Relaxed structures: R-3m CuAlO2(01-12) on Cmc21 BaZnF4(010)

3 cells of CuAlO2(01-12) on 2 of BaZnF4(010), with [01-1-1] along [001]; the film is strained by −0.9% and −2.0% in the plane and +1.2% along its normal. The learned potential PET-MAD placed the film on the substrate, for up to three pairs of terminations. DFT then relaxed up to 6 Å on each side of the interface, with the rest of the substrate held and the rest of the film rigid, and the same atoms of each slab alone.

The interface (24 Al, 12 Ba, 24 Cu, 48 F, 48 O and 12 Zn atoms), relaxed in r2SCAN+rVV10:
168
Lattice="0 5.7647 0 -8.4256 0 0 0 0 53.76" pbc="T T F"
F -6.321 4.337 7.219
F -2.108 4.337 7.219
F -6.319 1.526 7.647
F -2.107 1.526 7.647
Ba -4.216 2.943 8.159
Ba -0.003 2.943 8.159
Zn -6.32 5.641 8.658
Zn -2.107 5.641 8.658
F -4.212 5.594 8.913
F 0.001 5.594 8.913
F -6.318 3.821 9.743
F -2.105 3.821 9.743
F -6.318 0.862 10.406
F -2.105 0.862 10.406
F -8.425 2.649 11.146
F -4.212 2.649 11.146
Zn -6.319 2.677 11.342
Zn -2.106 2.677 11.342
Ba -4.213 5.754 12.122
Ba 0 5.754 12.122
F -6.319 4.236 12.511
F -2.106 4.236 12.511
F -6.319 1.475 12.916
F -2.106 1.475 12.916
F -4.213 4.358 14.343
F 0 4.358 14.343
F -4.213 1.354 14.747
F 0 1.354 14.747
Ba -6.319 2.872 15.137
Ba -2.106 2.872 15.137
Zn -4.213 5.557 15.93
Zn 0 5.557 15.93
F -6.319 5.519 16.102
F -2.106 5.519 16.102
F -4.213 3.696 16.811
F 0 3.696 16.811
F -4.213 0.813 17.611
F 0 0.813 17.611
F -6.319 2.636 18.32
F -2.106 2.636 18.32
Zn -4.213 2.674 18.493
Zn 0 2.674 18.493
Ba -6.319 5.754 19.285
Ba -2.106 5.754 19.285
F -4.213 4.236 19.675
F 0 4.236 19.675
F -4.213 1.475 20.079
F 0 1.475 20.079
F -6.319 4.358 21.506
F -2.106 4.358 21.506
F -6.319 1.354 21.911
F -2.106 1.354 21.911
Ba -4.214 2.877 22.257
Ba -0.001 2.877 22.323
Zn -6.286 5.562 23.088
Zn -2.143 5.562 23.088
F -4.215 5.58 23.168
F -0.001 5.526 23.27
F -6.183 3.722 23.985
F -2.248 3.722 23.986
F -6.226 0.86 24.791
F -2.206 0.861 24.79
F -0.004 2.612 25.144
Zn -6.358 2.644 25.691
Zn -2.076 2.644 25.691
F -4.217 2.53 25.857
Ba -0.004 5.678 26.151
Ba -4.216 5.541 26.416
F -6.386 4.299 26.619
F -2.047 4.299 26.621
F -6.923 1.782 27.409
F -1.523 1.776 27.409
O -5.553 0.121 28.771
O -2.891 0.121 28.772
O -0.009 0.088 28.755
Al -7.012 1.178 29.217
Al -1.433 1.178 29.218
Cu -5.585 4.145 29.397
Cu -2.86 4.145 29.398
Cu -0.01 4.138 29.388
Al -4.223 1.103 29.498
O -5.601 2.347 29.819
O -2.845 2.347 29.817
O -0.01 2.345 29.767
O -7.023 0.741 31.116
O -1.423 0.74 31.117
O -4.223 0.728 31.255
Al -0.01 1.855 31.643
Al -5.649 1.872 31.701
Al -2.797 1.872 31.701
Cu -7.036 4.751 31.68
Cu -1.41 4.75 31.68
Cu -4.223 4.732 31.757
O -7.041 2.992 32.23
O -4.223 2.977 32.249
O -1.406 2.992 32.23
O -0.011 1.35 33.515
O -5.636 1.354 33.538
O -2.81 1.354 33.537
Al -7.032 2.478 34.079
Al -4.223 2.478 34.079
Al -1.415 2.478 34.079
Cu -5.627 5.36 34.078
Cu -2.819 5.36 34.078
Cu -0.01 5.36 34.078
O -5.628 3.608 34.618
O -2.819 3.608 34.618
O -0.011 3.608 34.618
O -7.032 2.017 35.927
O -4.223 2.017 35.927
O -1.415 2.017 35.927
Cu -7.032 0.265 36.465
Cu -4.223 0.265 36.465
Cu -1.415 0.265 36.465
Al -5.628 3.147 36.466
Al -2.819 3.147 36.466
Al -0.011 3.147 36.466
O -7.032 4.278 37.004
O -4.223 4.278 37.004
O -1.415 4.278 37.004
O -5.628 2.687 38.313
O -2.819 2.687 38.313
O -0.011 2.687 38.313
Cu -5.627 0.935 38.851
Cu -2.819 0.935 38.851
Cu -0.01 0.935 38.851
Al -7.032 3.817 38.852
Al -4.223 3.817 38.852
Al -1.415 3.817 38.852
O -5.628 4.948 39.391
O -2.819 4.948 39.391
O -0.011 4.948 39.391
O -7.032 3.356 40.7
O -4.223 3.356 40.7
O -1.415 3.356 40.7
Cu -7.032 1.604 41.238
Cu -4.223 1.604 41.238
Cu -1.415 1.604 41.238
Al -5.628 4.487 41.239
Al -2.819 4.487 41.239
Al -0.011 4.487 41.239
O -7.032 5.611 41.78
O -4.224 5.611 41.78
O -1.415 5.611 41.78
O -5.628 3.995 43.085
O -2.819 3.995 43.085
O -0.01 3.995 43.085
Cu -5.626 2.245 43.604
Cu -2.817 2.245 43.604
Cu -0.009 2.245 43.604
Al -7.032 5.107 43.634
Al -4.224 5.107 43.634
Al -1.415 5.107 43.634
O -5.628 0.487 44.119
O -2.819 0.487 44.119
O -0.011 0.487 44.119
O -7.033 4.681 45.553
O -4.224 4.681 45.553
O -1.416 4.681 45.553
Al -5.628 0.184 45.95
Al -2.82 0.184 45.95
Al -0.011 0.184 45.95
Cu -7.032 2.889 46.029
Cu -4.223 2.889 46.029
Cu -1.415 2.889 46.029
O -7.033 1.129 46.563
O -4.224 1.129 46.563
O -1.416 1.129 46.563

The strained slab of R-3m CuAlO2(01-12) alone (24 Al, 24 Cu and 48 O atoms), relaxed in r2SCAN+rVV10:
96
Lattice="0 5.7647 0 -8.4256 0 0 0 0 32" pbc="T T F"
O -5.633 0.084 7.096
O -2.824 0.084 7.096
O -0.016 0.084 7.095
Cu -5.632 4.094 7.647
Cu -2.824 4.094 7.647
Cu -0.015 4.094 7.647
Al -7.037 1.026 7.713
Al -4.228 1.026 7.713
Al -1.42 1.026 7.713
O -5.632 2.298 8.107
O -2.824 2.299 8.107
O -0.016 2.299 8.107
O -7.037 0.719 9.532
O -4.228 0.719 9.532
O -1.42 0.719 9.532
Al -5.633 1.863 10.022
Al -2.824 1.863 10.022
Al -0.015 1.863 10.022
Cu -7.037 4.727 10.055
Cu -4.228 4.727 10.055
Cu -1.419 4.727 10.055
O -7.037 2.974 10.57
O -4.228 2.974 10.57
O -1.42 2.974 10.57
O -5.633 1.351 11.873
O -2.824 1.351 11.873
O -0.016 1.351 11.873
Al -7.037 2.476 12.421
Al -4.229 2.476 12.421
Al -1.42 2.476 12.421
Cu -5.633 5.358 12.42
Cu -2.824 5.358 12.42
Cu -0.015 5.358 12.42
O -5.633 3.606 12.959
O -2.824 3.606 12.959
O -0.016 3.606 12.959
O -7.037 2.015 14.268
O -4.229 2.015 14.268
O -1.42 2.015 14.268
Cu -7.037 0.263 14.806
Cu -4.228 0.263 14.806
Cu -1.42 0.263 14.806
Al -5.633 3.145 14.807
Al -2.824 3.145 14.807
Al -0.016 3.145 14.807
O -7.037 4.276 15.346
O -4.229 4.276 15.346
O -1.42 4.276 15.346
O -5.633 2.684 16.654
O -2.824 2.684 16.654
O -0.016 2.684 16.654
Cu -5.633 0.932 17.192
Cu -2.824 0.932 17.192
Cu -0.015 0.932 17.192
Al -7.037 3.815 17.193
Al -4.229 3.815 17.193
Al -1.42 3.815 17.193
O -5.633 4.945 17.732
O -2.824 4.945 17.732
O -0.016 4.945 17.732
O -7.037 3.354 19.041
O -4.229 3.354 19.041
O -1.42 3.354 19.041
Cu -7.037 1.602 19.579
Cu -4.228 1.602 19.579
Cu -1.42 1.602 19.579
Al -5.633 4.484 19.58
Al -2.824 4.484 19.58
Al -0.016 4.484 19.58
O -7.038 5.609 20.121
O -4.229 5.609 20.121
O -1.421 5.609 20.121
O -5.633 3.993 21.427
O -2.824 3.993 21.427
O -0.016 3.993 21.427
Cu -5.631 2.243 21.946
Cu -2.823 2.243 21.946
Cu -0.014 2.243 21.946
Al -7.037 5.105 21.976
Al -4.229 5.105 21.976
Al -1.42 5.105 21.976
O -5.633 0.485 22.46
O -2.824 0.485 22.46
O -0.016 0.485 22.46
O -7.038 4.678 23.894
O -4.229 4.678 23.894
O -1.421 4.678 23.894
Al -5.633 0.182 24.291
Al -2.825 0.182 24.291
Al -0.016 0.182 24.291
Cu -7.037 2.887 24.371
Cu -4.228 2.887 24.371
Cu -1.42 2.887 24.371
O -7.038 1.127 24.904
O -4.229 1.127 24.904
O -1.421 1.127 24.904
